Relaxed crystal structures

In4Te3Se (P2/c), relaxed in r2SCAN+rVV10:
{"group": "P2/c", "cell": {"a": 7.467, "b": 8.645, "c": 7.48, "beta": 109.75}, "sites": [["In", "4g", 0.2539, 0.1325, 0.0078], ["In", "4g", 0.2627, 0.3811, 0.497], ["Te", "2e", 0, 0.1256, 0.25], ["Te", "2e", 0, 0.6235, 0.25], ["Te", "2f", 0.5, 0.8735, 0.25], ["Se", "2f", 0.5, 0.3775, 0.25]]}

CdInAsTe (R3m), relaxed in r2SCAN+rVV10:
{"group": "R3m", "cell": {"a": 4.414, "c": 22.157}, "sites": [["In", "3a", 0, 0, 0], ["Te", "3a", 0, 0, 0.1284], ["Cd", "3a", 0, 0, 0.5142], ["As", "3a", 0, 0, 0.632]]}

MgInAsTe (R3m), relaxed in r2SCAN:
{"group": "R3m", "cell": {"a": 4.407, "c": 22.069}, "sites": [["In", "3a", 0, 0, 0], ["Te", "3a", 0, 0, 0.1303], ["Mg", "3a", 0, 0, 0.5124], ["As", "3a", 0, 0, 0.6305]]}

MgInAsTe (P3m1), relaxed in r2SCAN+rVV10:
{"group": "P3m1", "cell": {"a": 4.384, "c": 7.344}, "sites": [["In", "1a", 0, 0, 0], ["Te", "1a", 0, 0, 0.3899], ["Mg", "1b", "1/3", "2/3", 0.5372], ["As", "1b", "1/3", "2/3", 0.8914]]}

MgInAsTe (P-3m1), relaxed in r2SCAN+rVV10:
{"group": "P-3m1", "cell": {"a": 4.181, "c": 14.184}, "sites": [["Mg", "1a", 0, 0, 0], ["Mg", "1b", 0, 0, 0.5], ["As", "2d", "1/3", "2/3", 0.1124], ["In", "2d", "1/3", "2/3", 0.7999], ["Te", "2d", "1/3", "2/3", 0.6088]]}

MgInAsTe (R3m), relaxed in r2SCAN+rVV10:
{"group": "R3m", "cell": {"a": 4.391, "c": 43.882}, "sites": [["In", "3a", 0, 0, 0], ["Te", "3a", 0, 0, 0.0652], ["Mg", "3a", 0, 0, 0.7564], ["Te", "3a", 0, 0, 0.8189], ["Mg", "3a", 0, 0, 0.5105], ["As", "3a", 0, 0, 0.5696], ["In", "3a", 0, 0, 0.2545], ["As", "3a", 0, 0, 0.3157]]}

MgInAsTe (P3m1), relaxed in r2SCAN+rVV10:
{"group": "P3m1", "cell": {"a": 4.393, "c": 21.926}, "sites": [["In", "1a", 0, 0, 0], ["Te", "1a", 0, 0, 0.1305], ["Mg", "1b", "1/3", "2/3", 0.1797], ["Te", "1b", "1/3", "2/3", 0.3046], ["Mg", "1c", "2/3", "1/3", 0.3545], ["Te", "1c", "2/3", "1/3", 0.4794], ["Mg", "1a", 0, 0, 0.5294], ["As", "1a", 0, 0, 0.6476], ["In", "1b", "1/3", "2/3", 0.684], ["As", "1b", "1/3", "2/3", 0.8064], ["In", "1c", "2/3", "1/3", 0.842], ["As", "1c", "2/3", "1/3", 0.9645]]}
